Relaxed structures from a DFT study of interstitial H in amorphous InGaZnO4 of low density (5.53 g/cm³)

They can include metastable forms and reference structures, such as a clean host or a free molecule. Learned potentials proposed many of the starting structures, and made any amorphous part.

A periodic cell (Ga24HIn24O96Zn24, charge +1), relaxed in HSE06:
169
Lattice="13.157 0 0 0 13.157 0 0 0 13.157" pbc="T T T"
O 10.565 9.593 0.113
O 0.272 9.697 0.127
Zn 3.679 12.924 0.261
In 7.01 11.908 0.411
O 6.82 1.592 0.466
O 8.524 4.504 0.494
O 2.642 4.727 0.54
In 5.133 8.568 0.494
O 3.542 1.666 0.635
Zn 5.251 2.749 0.651
O 10.753 6.71 0.892
In 2.192 10.285 0.881
Ga 10.475 12.691 0.976
Zn 9.44 8.224 1.052
In 6.898 5.95 1.224
In 8.587 2.308 1.305
Ga 11.994 9.971 1.261
O 0.751 6.374 1.531
O 3.37 8.723 1.538
Ga 13.135 2.557 1.606
O 5.731 4.303 1.75
O 3.774 11.657 1.735
O 11.448 3.066 1.927
In 10.143 4.928 1.886
H 4.766 11.504 1.881
O 11.644 11.64 2.002
O 0.725 0.846 2.058
O 9.789 0.682 2.199
Ga 1.957 5.222 2.234
Zn 2.557 1.941 2.298
O 5.921 7.666 2.258
O 6.286 11.593 2.255
Zn 12.3 7.002 2.362
O 1.284 3.484 2.665
O 8.303 6.186 2.733
O 11.807 8.863 2.714
O 1.154 10.672 2.655
O 8.969 8.965 2.831
O 8.971 3.436 3.047
O 3.45 5.787 3.174
O 4.015 2.802 3.323
Ga 4.765 4.487 3.293
In 0.12 12.398 3.295
Zn 10.608 2.251 3.414
O 11.434 5.569 3.423
In 3.953 7.971 3.376
Zn 3.424 11.954 3.666
In 7.42 7.999 3.754
Ga 10.439 9.403 3.889
Ga 6.447 12.363 3.909
O 1.94 7.946 4.112
Zn 9.831 12.781 4.14
O 4.786 0.067 4.16
O 7.898 0.245 4.188
Ga 1.656 9.774 4.221
O 3.498 10.113 4.345
In 8.053 4.955 4.356
O 1.881 12.769 4.451
O 5.857 5.027 4.708
Ga 4.423 1.744 4.783
Zn 1.376 3.272 4.846
O 5.536 8.245 4.83
O 9.977 10.961 4.759
O 11.977 12.994 4.778
Ga 12.206 4.836 4.904
O 0.924 5.19 5.011
O 10.141 1.513 5.073
O 12.561 2.959 5.14
O 0.405 10.383 5.342
O 6.447 11.196 5.339
O 8.143 6.843 5.38
O 10.892 8.519 5.45
In 8.104 1.771 5.549
Ga 1.748 6.79 5.535
O 2.724 2.075 5.574
O 5.917 2.245 5.631
Zn 4.979 10.007 5.632
Zn 5.35 6.637 5.836
Ga 11.837 1.379 5.969
O 8.207 3.787 5.988
Ga 1.983 0.445 6.056
O 11.396 5.629 6.325
O 3.423 6.552 6.285
Zn 12.581 9.042 6.311
Zn 12.74 11.863 6.272
In 9.853 7.076 6.551
Zn 9.992 10.426 6.635
In 6.265 3.945 6.74
O 0.565 7.575 6.684
O 0.326 0.457 6.847
Zn 7.103 12.115 6.869
O 8.058 0.691 7.304
O 4.505 10.284 7.543
O 11.814 10.669 7.518
O 5.841 5.837 7.61
O 2.871 13.048 7.605
O 11.099 1.398 7.719
In 12.875 6.02 7.801
O 9.518 8.821 7.8
O 8.575 11.28 7.867
O 6.838 8.425 8.001
O 8.89 5.932 8.181
O 5.832 12.813 8.243
In 3.498 6.154 8.301
Ga 4.218 11.978 8.259
O 6.413 2.89 8.438
Zn 9.538 0.049 8.477
Ga 7.247 6.666 8.538
O 0.714 2.581 8.61
O 1.514 5.703 8.61
Ga 5.251 9.105 8.726
Ga 8.115 9.72 8.716
Ga 6.886 1.13 8.787
Ga 12.009 2.612 8.76
O 11.671 4.417 8.84
O 11.403 7.091 8.777
In 1.489 0.742 9.034
O 3.764 4.315 9.153
Ga 10.369 5.629 9.25
Zn 10.812 8.81 9.265
Zn 12.21 11.433 9.28
Zn 1.812 3.976 9.396
O 4.005 7.911 9.381
O 0.63 12.277 9.881
O 8.456 0.96 9.965
O 6.325 9.891 10.022
O 10.522 12.238 10.043
In 5.343 3.519 10.119
O 3.777 11.715 10.061
O 7.166 6.787 10.37
O 8.999 9.466 10.417
O 5.833 1.46 10.485
O 11.793 2.106 10.507
O 11.827 9.84 10.565
O 2.757 1.348 10.664
O 1.558 9.34 10.742
Zn 4.387 0.304 10.821
Zn 1.971 11.309 10.857
Ga 3.038 8.268 10.959
O 7.163 3.868 11.079
O 10.068 5.838 11.058
In 10.47 0.785 11.246
O 1.296 4.104 11.263
Zn 5.141 10.781 11.331
In 7.412 8.563 11.449
In 7.56 1.904 11.625
Ga 13.117 8.997 11.588
In 10.161 10.793 11.615
Zn 12.664 3.268 11.685
O 2.776 6.636 11.748
In 8.164 5.469 11.758
O 12.768 7.219 11.774
O 4.447 3.76 12.069
O 3.954 9.403 12.078
In 2.507 2.724 12.239
Ga 11.316 6.23 12.358
O 5.304 12.425 12.394
O 9.406 1.896 12.583
Ga 3.984 5.485 12.629
In 0.994 5.787 12.596
O 11.657 12.916 12.72
O 12.265 4.743 12.807
O 1.96 12.049 12.781
O 5.407 6.558 12.937
O 6.603 9.878 12.871
O 0.542 2.134 13.022
O 8.09 7.299 13.01
O 9.028 12.047 13.019
Zn 0.413 0.111 13.123

A periodic cell (Ga24HIn24O96Zn24, charge -1), relaxed in r2SCAN:
169
Lattice="13.157 0 0 0 13.157 0 0 0 13.157" pbc="T T T"
O 0.337 1.973 0.01
O 10.519 9.777 0.079
O 7.931 12.175 0.117
In 4.721 8.285 0.292
Zn 3.582 12.907 0.344
O 2.584 4.733 0.375
O 8.855 4.906 0.401
Zn 0.415 13.116 0.425
O 6.476 1.641 0.733
In 2.234 10.211 0.748
Ga 9.45 13.08 0.733
O 3.287 1.589 0.752
Zn 4.943 2.769 0.806
In 7.912 3.109 0.785
O 10.842 6.89 0.922
Zn 9.477 8.324 0.965
In 6.208 11.348 1.036
In 6.884 6.189 1.119
Ga 12.045 10.223 1.066
O 0.774 6.402 1.53
O 3.113 8.483 1.515
O 4.045 11.425 1.503
O 12.409 11.971 1.524
O 5.994 4.343 1.685
Ga 0.035 2.507 1.827
In 10.492 4.855 1.764
O 11.495 2.98 2.058
Ga 2.058 5.248 2.109
O 5.803 7.769 2.122
Zn 12.381 7.208 2.306
O 9.823 0.269 2.429
O 0.882 0.934 2.399
Zn 2.6 1.912 2.567
O 11.953 9.113 2.573
O 1.416 10.666 2.617
O 1.373 3.574 2.716
O 8.128 6.358 2.74
O 8.88 3.577 2.786
O 9.086 8.973 2.762
O 6.724 10.829 2.918
Zn 10.123 2.073 3.06
O 4.309 2.761 3.123
O 3.541 5.753 3.082
Ga 4.918 4.525 3.197
In 3.999 7.972 3.341
O 11.627 5.652 3.355
Zn 3.653 11.781 3.387
In 0.261 12.296 3.39
In 7.389 8.201 3.638
Ga 10.558 9.353 3.781
O 5.012 13.123 3.896
O 1.968 7.908 4.135
Ga 1.776 9.761 4.178
Ga 6.589 12.104 4.194
Zn 9.896 12.693 4.212
In 8.021 4.996 4.283
O 3.62 10.015 4.307
O 2.147 12.502 4.453
Ga 4.666 1.635 4.584
O 5.868 4.998 4.687
O 10.181 10.882 4.712
Ga 12.33 4.838 4.829
O 5.604 8.241 4.806
O 8.005 13.105 4.785
Zn 1.519 3.31 4.904
O 12.062 12.988 4.874
O 10.143 1.64 4.956
O 2.858 1.946 5.223
O 12.723 2.99 5.153
O 1.037 5.188 5.22
O 0.404 10.403 5.189
O 8.15 6.921 5.344
O 11.076 8.369 5.262
Ga 1.94 6.804 5.608
In 8.184 1.815 5.71
O 5.988 2.042 5.716
Zn 4.938 9.897 5.738
O 6.326 11.164 5.737
Ga 11.816 1.484 5.807
Zn 5.53 6.627 5.814
Ga 2.228 0.336 5.958
O 8.06 3.855 6.002
Zn 12.724 8.929 6.088
O 11.486 5.594 6.263
O 3.603 6.665 6.342
Zn 12.897 11.854 6.33
In 9.921 7.024 6.388
Zn 10.144 10.428 6.535
O 0.73 7.606 6.743
In 6.045 3.834 6.843
O 0.606 0.363 6.852
Zn 7.238 12.259 6.965
H 4.247 4.08 7.285
O 11.959 10.562 7.516
O 3.146 0.019 7.557
O 8.182 0.852 7.572
O 11.187 1.424 7.602
O 6.013 5.946 7.612
O 4.408 10.256 7.616
In 13.067 5.916 7.673
O 9.723 8.816 7.687
O 8.795 11.313 7.734
O 6.961 8.584 8.061
O 9.074 6.055 8.159
In 3.805 5.928 8.316
Ga 4.341 11.98 8.301
Zn 9.703 13.14 8.324
O 5.977 12.772 8.405
O 1.758 5.438 8.45
Ga 7.404 6.769 8.474
O 0.616 2.549 8.642
Ga 8.366 9.74 8.6
O 6.572 2.95 8.678
O 11.747 7.137 8.748
Ga 5.254 9.093 8.75
Ga 11.938 2.632 8.782
O 11.778 4.474 8.814
Zn 11.349 8.965 8.788
In 1.543 0.727 8.871
Ga 6.917 1.134 9.028
Ga 10.569 5.806 9.22
Zn 12.261 11.551 9.237
O 3.99 7.874 9.32
Zn 1.493 3.972 9.555
O 0.67 12.326 9.834
O 10.617 12.403 9.827
O 4.234 4.994 10.144
O 3.674 11.805 10.058
O 6.03 9.883 10.183
O 7.242 6.882 10.297
O 8.205 0.643 10.36
O 1.41 9.347 10.433
O 8.828 9.706 10.405
In 5.633 3.479 10.482
O 11.807 9.88 10.451
O 5.715 1.374 10.607
O 2.598 1.534 10.582
O 11.459 2.304 10.556
Zn 4.113 0.4 10.821
Ga 2.883 8.294 10.75
Zn 1.896 11.291 10.863
O 10.118 5.953 10.99
In 10.109 0.927 11.163
O 1.032 4.061 11.374
In 7.286 8.707 11.423
Zn 4.911 10.815 11.421
Ga 13.079 8.969 11.452
In 10.195 10.875 11.466
In 8.182 5.597 11.646
O 2.634 6.751 11.717
O 12.732 7.183 11.693
O 7.232 3.811 11.755
Zn 12.436 3.2 11.923
Ga 3.942 5.384 12.041
In 7.008 0.618 12.144
O 3.541 9.49 12.06
O 4.346 3.513 12.222
In 2.326 2.683 12.354
Ga 11.254 6.312 12.383
O 5.204 12.499 12.401
In 0.934 5.834 12.635
O 10.665 12.593 12.554
O 5.338 6.428 12.726
O 1.901 12.064 12.768
O 8.095 7.468 12.928
O 6.167 9.7 12.911
O 9.101 1.578 12.977
O 12.047 4.753 12.992
O 0.286 9.647 13.126

A periodic cell (Ga24HIn24O96Zn24, charge -1), relaxed in HSE06:
169
Lattice="13.157 0 0 0 13.157 0 0 0 13.157" pbc="T T T"
O 0.347 1.975 0.001
O 10.511 9.786 0.099
O 7.908 12.199 0.107
In 4.718 8.312 0.305
Zn 3.58 12.917 0.337
O 2.579 4.733 0.365
O 8.903 4.887 0.385
Zn 0.419 13.117 0.419
O 3.31 1.615 0.717
O 6.491 1.681 0.692
Zn 4.96 2.808 0.746
Ga 9.431 13.084 0.717
In 7.939 3.117 0.756
In 2.224 10.229 0.773
O 10.837 6.873 0.917
Zn 9.479 8.317 0.981
In 6.194 11.366 1.019
In 6.839 6.191 1.107
Ga 12.041 10.229 1.082
O 0.778 6.401 1.519
O 3.125 8.52 1.527
O 4.032 11.446 1.504
O 12.424 11.973 1.531
O 5.964 4.352 1.67
Ga 0.045 2.509 1.813
In 10.507 4.837 1.761
O 11.509 2.975 2.058
Ga 2.059 5.249 2.097
O 5.795 7.771 2.128
Zn 12.374 7.197 2.29
O 9.83 0.26 2.405
O 0.906 0.942 2.379
Zn 2.618 1.946 2.518
O 11.922 9.105 2.575
O 1.406 10.672 2.639
O 1.371 3.576 2.7
O 8.082 6.31 2.719
O 8.883 3.57 2.767
O 9.063 8.939 2.793
O 6.718 10.929 2.892
Zn 10.122 2.062 3.043
O 3.539 5.764 3.067
O 4.281 2.784 3.171
Ga 4.907 4.532 3.192
In 4.005 7.985 3.341
O 11.619 5.641 3.353
Zn 3.66 11.797 3.397
In 0.281 12.327 3.384
In 7.396 8.114 3.651
Ga 10.539 9.357 3.789
O 4.978 0.012 3.912
O 2.002 7.924 4.16
Ga 1.798 9.777 4.195
Ga 6.557 12.164 4.187
Zn 9.844 12.68 4.18
In 8.015 4.959 4.265
O 3.64 10.023 4.303
O 2.141 12.503 4.47
Ga 4.637 1.666 4.627
O 5.875 4.999 4.666
O 10.189 10.893 4.714
Ga 12.333 4.845 4.83
O 5.617 8.222 4.807
O 7.984 13.145 4.753
O 10.125 1.625 4.941
Zn 1.506 3.3 4.911
O 12.104 13.004 4.874
O 12.706 2.998 5.164
O 1.038 5.187 5.191
O 0.438 10.38 5.227
O 2.844 1.949 5.282
O 8.198 6.876 5.312
O 11.052 8.4 5.292
Ga 1.941 6.79 5.603
In 8.177 1.806 5.721
O 5.979 2.055 5.738
Zn 4.966 9.898 5.729
O 6.295 11.221 5.724
Ga 11.787 1.488 5.785
Zn 5.5 6.598 5.809
Ga 2.229 0.324 5.981
O 8.056 3.837 5.985
Zn 12.735 8.911 6.082
O 11.505 5.619 6.262
Zn 12.909 11.84 6.324
O 3.593 6.638 6.353
In 9.927 7.016 6.391
Zn 10.157 10.399 6.537
O 0.731 7.582 6.739
O 0.631 0.316 6.895
In 6.065 3.833 6.862
Zn 7.224 12.241 6.992
H 4.272 4.083 7.286
O 11.957 10.559 7.533
O 3.158 0.01 7.573
O 8.175 0.836 7.571
O 11.177 1.421 7.583
O 6.03 5.949 7.61
O 4.439 10.249 7.618
In 13.068 5.918 7.686
O 9.732 8.796 7.712
O 8.79 11.287 7.727
O 6.972 8.581 8.086
O 9.084 6.058 8.16
In 3.797 5.926 8.319
Ga 4.347 11.967 8.303
Zn 9.703 13.121 8.313
O 1.758 5.404 8.429
O 5.976 12.769 8.435
Ga 7.412 6.764 8.485
Ga 8.383 9.725 8.616
O 0.593 2.506 8.662
O 6.594 2.953 8.687
Ga 11.921 2.616 8.776
O 11.77 4.458 8.791
O 11.766 7.121 8.777
Zn 11.373 8.953 8.793
Ga 5.257 9.08 8.76
In 1.543 0.701 8.879
Ga 6.922 1.137 9.031
Ga 10.575 5.794 9.217
O 3.971 7.878 9.307
Zn 12.256 11.545 9.255
Zn 1.463 3.944 9.534
O 10.605 12.398 9.831
O 0.662 12.324 9.856
O 4.295 5.03 10.126
O 3.676 11.802 10.057
O 6.012 9.851 10.207
O 7.279 6.89 10.308
O 8.202 0.661 10.367
O 8.808 9.723 10.428
In 5.659 3.5 10.476
O 1.405 9.342 10.453
O 11.803 9.867 10.472
O 5.721 1.399 10.608
O 2.595 1.523 10.577
O 11.432 2.301 10.55
Zn 4.127 0.408 10.787
Ga 2.88 8.293 10.751
Zn 1.898 11.289 10.868
O 10.138 5.939 10.99
In 10.103 0.914 11.159
O 1.037 4.057 11.361
In 7.28 8.705 11.437
Zn 4.9 10.813 11.423
Ga 13.082 8.969 11.476
In 10.2 10.861 11.475
In 8.213 5.617 11.661
O 2.618 6.734 11.685
O 12.74 7.186 11.723
O 7.218 3.869 11.767
Zn 12.442 3.188 11.91
Ga 3.945 5.405 12.011
In 7 0.621 12.134
O 3.539 9.478 12.064
O 4.329 3.54 12.177
In 2.33 2.688 12.329
Ga 11.267 6.296 12.386
O 5.201 12.506 12.393
O 10.64 12.582 12.543
In 0.939 5.821 12.63
O 5.307 6.461 12.733
O 1.904 12.059 12.777
O 8.075 7.458 12.941
O 6.169 9.703 12.924
O 9.114 1.583 12.966
O 12.069 4.747 12.984
O 0.283 9.659 13.143

A periodic cell (Ga24HIn24O96Zn24, charge -1), relaxed in r2SCAN:
169
Lattice="13.157 0 0 0 13.157 0 0 0 13.157" pbc="T T T"
O 0.3 9.668 0.038
O 10.503 9.825 0.167
O 8.931 4.875 0.273
Zn 3.615 12.93 0.272
In 4.871 8.477 0.4
Zn 0.404 13.091 0.366
O 3.407 1.652 0.636
Zn 5.011 2.874 0.599
O 2.589 4.824 0.621
O 6.493 1.682 0.673
Ga 9.515 13.141 0.706
In 7.952 3.128 0.785
In 2.259 10.252 0.78
O 10.865 6.943 0.917
In 6.935 6.194 1.044
Zn 9.463 8.344 1.043
In 6.283 11.495 0.954
Ga 12.048 10.23 1.143
O 3.167 8.518 1.509
O 4.081 11.49 1.48
O 12.446 11.985 1.539
O 5.958 4.378 1.627
In 10.586 4.838 1.623
O 0.693 6.367 1.629
Ga 0.114 2.456 1.791
O 11.582 2.965 1.997
O 5.879 7.803 2.174
O 1.029 0.903 2.294
O 9.825 0.298 2.418
Ga 1.979 5.304 2.375
Zn 12.304 7.233 2.375
Zn 2.729 1.942 2.454
O 1.427 3.503 2.705
O 8.955 3.566 2.702
O 8.17 6.335 2.662
O 11.935 9.143 2.665
O 1.459 10.676 2.656
O 6.751 11.003 2.828
O 9.095 8.98 2.854
Zn 10.229 2.089 3.055
O 4.326 2.794 3.209
Ga 4.971 4.534 3.207
O 3.603 5.787 3.158
O 11.522 5.625 3.337
In 4.039 8.001 3.351
Zn 3.73 11.846 3.389
In 0.355 12.338 3.365
In 7.453 8.091 3.718
Ga 10.551 9.379 3.91
O 5.038 0.058 3.985
In 8.222 5.016 4.219
O 2.038 7.96 4.16
Ga 1.836 9.803 4.237
Ga 6.617 12.181 4.175
Zn 9.979 12.684 4.196
O 3.694 10.064 4.287
O 2.217 12.597 4.44
Ga 4.698 1.722 4.695
O 5.995 4.975 4.688
Zn 1.556 3.283 4.829
Ga 12.341 4.828 4.773
O 1.086 5.236 4.78
O 10.145 10.906 4.834
O 12.118 13.002 4.781
O 8.057 13.131 4.769
O 10.263 1.629 4.936
O 5.617 8.195 4.864
O 12.795 3 5.146
O 8.307 6.876 5.315
O 0.526 10.414 5.306
O 2.934 2.042 5.402
O 11.073 8.44 5.417
Ga 1.822 6.785 5.551
In 8.32 1.79 5.682
Zn 5 9.907 5.727
O 6.356 11.197 5.697
Ga 11.938 1.469 5.836
O 6.067 2.177 5.779
Zn 5.374 6.542 5.765
O 8.352 3.837 5.901
Ga 2.234 0.399 5.966
O 11.534 5.53 6.232
O 3.48 6.473 6.304
Zn 12.719 9.049 6.308
Zn 12.872 11.909 6.288
In 10.001 7.035 6.561
O 0.64 7.533 6.723
Zn 10.121 10.357 6.679
O 0.564 0.481 6.773
In 6.473 3.944 6.814
Zn 7.224 12.304 6.946
O 11.95 10.658 7.43
O 8.212 0.877 7.559
O 11.243 1.429 7.614
O 5.864 5.835 7.583
O 4.411 10.264 7.602
O 3.054 13.121 7.584
In 12.907 5.941 7.81
O 9.547 8.822 7.834
O 8.677 11.322 7.818
O 6.826 8.508 7.973
O 8.858 5.934 8.06
In 3.591 6.045 8.326
Ga 4.333 11.997 8.27
Ga 7.275 6.738 8.443
O 5.933 12.877 8.353
Zn 9.661 13.078 8.387
O 1.579 5.596 8.601
O 11.289 6.992 8.552
Ga 8.152 9.768 8.649
O 0.724 2.601 8.707
O 6.639 3.048 8.661
Ga 12.03 2.628 8.779
Ga 5.22 9.1 8.751
In 1.453 0.693 8.88
O 11.722 4.43 8.866
Ga 6.931 1.216 8.983
Zn 12.222 11.317 9.22
Ga 10.257 5.495 9.272
O 3.849 4.298 9.37
O 4.012 7.861 9.399
Zn 10.609 8.477 9.531
Zn 1.853 3.95 9.558
O 0.639 12.207 9.759
O 10.613 12.322 9.863
H 9.316 4.363 10.133
O 6.234 9.917 10.056
O 3.761 11.75 10.052
O 8.251 0.714 10.293
O 7.149 6.816 10.285
In 5.515 3.587 10.391
O 8.938 9.584 10.412
O 11.608 2.203 10.549
O 1.479 9.348 10.52
O 11.752 9.762 10.527
O 2.582 1.364 10.617
O 5.731 1.476 10.572
Zn 4.198 0.381 10.753
Zn 1.945 11.317 10.829
O 10.1 6.623 10.924
Ga 2.921 8.266 10.875
In 10.176 0.92 11.126
O 1.096 4.087 11.399
In 7.35 8.619 11.421
Zn 5.052 10.812 11.355
In 8.328 5.47 11.471
Ga 13.129 9.004 11.509
In 10.202 10.905 11.547
O 2.662 6.651 11.718
O 12.84 7.21 11.725
O 6.977 3.966 11.829
Zn 12.48 3.25 11.858
In 7.075 0.705 12.074
O 4.207 3.729 12.108
O 3.675 9.495 12.062
In 2.3 2.616 12.269
Ga 11.251 6.485 12.334
O 5.283 12.534 12.344
Ga 3.864 5.495 12.59
O 10.77 12.651 12.57
In 0.913 5.8 12.723
O 1.934 12.063 12.742
O 5.315 6.566 12.81
O 6.29 9.808 12.831
O 9.13 1.624 12.916
O 11.961 4.824 12.866
O 8.118 7.475 12.961
O 0.355 1.962 13.117
O 8.033 12.232 13.153

A periodic cell (Ga24HIn24O96Zn24, charge -1), relaxed in HSE06:
169
Lattice="13.157 0 0 0 13.157 0 0 0 13.157" pbc="T T T"
O 0.291 9.683 0.06
O 9.028 4.825 0.223
O 10.496 9.833 0.207
Zn 3.628 12.924 0.266
In 4.842 8.49 0.39
Zn 0.414 13.094 0.376
O 3.428 1.655 0.616
O 6.525 1.718 0.634
Zn 5.03 2.889 0.571
O 2.608 4.846 0.611
In 7.983 3.144 0.744
Ga 9.499 13.129 0.692
In 2.237 10.274 0.816
O 10.872 6.926 0.916
In 6.281 11.482 0.927
In 6.873 6.214 1.035
Zn 9.472 8.321 1.065
Ga 12.047 10.241 1.175
O 3.16 8.552 1.51
O 4.081 11.487 1.476
O 5.935 4.397 1.61
In 10.623 4.818 1.613
O 0.711 6.377 1.618
O 12.46 11.993 1.558
Ga 0.132 2.468 1.783
O 11.591 2.947 1.969
O 5.857 7.827 2.161
O 1.046 0.921 2.29
O 9.797 0.288 2.4
Zn 2.748 1.973 2.424
Ga 1.999 5.318 2.35
Zn 12.312 7.229 2.365
O 8.106 6.296 2.644
O 1.438 3.524 2.686
O 8.962 3.574 2.67
O 11.909 9.139 2.681
O 1.436 10.686 2.685
O 6.793 11.094 2.791
O 9.08 8.939 2.886
Zn 10.217 2.079 3.017
O 4.311 2.829 3.232
Ga 4.968 4.553 3.197
O 3.606 5.811 3.152
O 11.542 5.613 3.325
In 4.031 8.022 3.343
Zn 3.741 11.857 3.394
In 0.372 12.377 3.373
In 7.449 8.027 3.718
O 5.028 0.114 3.929
Ga 10.531 9.382 3.929
Ga 6.6 12.246 4.141
In 8.214 4.979 4.198
O 2.056 7.98 4.184
Zn 9.948 12.689 4.19
Ga 1.84 9.823 4.262
O 3.698 10.066 4.274
O 2.224 12.597 4.449
Ga 4.689 1.746 4.702
O 5.999 4.972 4.674
Zn 1.566 3.298 4.823
Ga 12.357 4.844 4.774
O 1.095 5.248 4.811
O 10.136 10.917 4.843
O 12.15 13.034 4.785
O 8.039 13.152 4.792
O 10.254 1.618 4.894
O 5.626 8.179 4.85
O 12.8 3.015 5.08
O 8.351 6.829 5.282
O 2.927 2.038 5.409
O 0.557 10.416 5.362
O 11.045 8.474 5.46
Ga 1.831 6.798 5.563
In 8.367 1.772 5.738
Zn 5.005 9.895 5.712
O 6.257 11.276 5.652
Ga 11.925 1.519 5.801
O 6.054 2.168 5.799
Zn 5.369 6.526 5.761
O 8.334 3.811 5.881
Ga 2.239 0.393 5.978
O 11.554 5.544 6.235
O 3.486 6.486 6.319
Zn 12.717 9.065 6.335
Zn 12.858 11.923 6.295
In 10.004 7.025 6.565
O 0.646 7.545 6.729
Zn 10.096 10.333 6.692
O 0.595 0.456 6.808
In 6.472 3.922 6.806
Zn 7.15 12.313 6.924
O 11.917 10.677 7.443
O 11.287 1.598 7.534
O 8.179 0.84 7.58
O 5.881 5.799 7.57
O 4.428 10.246 7.6
O 3.068 13.114 7.591
In 12.913 5.971 7.816
O 8.545 11.245 7.817
O 9.513 8.806 7.861
O 6.797 8.451 7.967
O 8.876 5.928 8.062
In 3.586 6.04 8.323
Ga 4.322 11.973 8.267
Ga 7.28 6.699 8.445
O 5.905 12.879 8.386
O 11.294 7.014 8.54
O 1.585 5.588 8.572
Zn 9.345 12.865 8.62
O 6.632 3.052 8.664
Ga 5.209 9.067 8.745
Ga 8.095 9.702 8.687
O 0.75 2.592 8.752
Ga 12.057 2.674 8.764
In 1.458 0.684 8.876
O 11.766 4.477 8.912
Ga 6.899 1.229 8.981
Zn 12.218 11.32 9.232
Ga 10.279 5.514 9.276
O 3.874 4.322 9.38
O 3.99 7.85 9.388
Zn 10.605 8.486 9.538
Zn 1.868 3.963 9.556
O 0.633 12.216 9.771
O 10.592 12.278 9.912
O 6.253 9.873 10.035
H 9.322 4.378 10.133
O 3.769 11.731 10.05
O 8.267 0.667 10.267
O 7.181 6.813 10.285
In 5.531 3.603 10.396
O 8.926 9.58 10.445
O 11.594 2.218 10.532
O 1.472 9.351 10.54
O 2.608 1.328 10.617
O 5.764 1.493 10.59
O 11.751 9.755 10.555
Zn 4.238 0.369 10.723
Zn 1.946 11.323 10.832
O 10.129 6.625 10.931
Ga 2.91 8.263 10.868
In 10.209 0.912 11.131
Zn 5.062 10.792 11.337
O 1.133 4.077 11.408
In 7.355 8.595 11.439
In 8.36 5.481 11.478
Ga 13.132 9.006 11.535
In 10.211 10.877 11.584
O 2.653 6.648 11.701
Zn 12.511 3.242 11.838
O 6.968 4.028 11.835
O 12.855 7.216 11.754
O 3.689 9.48 12.037
In 7.092 0.689 12.069
O 4.206 3.735 12.09
In 2.32 2.589 12.242
Ga 11.273 6.467 12.339
O 5.296 12.523 12.331
Ga 3.859 5.497 12.561
O 10.764 12.641 12.576
In 0.926 5.792 12.72
O 5.287 6.592 12.8
O 6.287 9.788 12.823
O 1.939 12.054 12.757
O 9.122 1.603 12.878
O 12.01 4.824 12.86
O 8.111 7.441 12.972
O 0.381 1.963 13.114
O 8.026 12.224 13.131
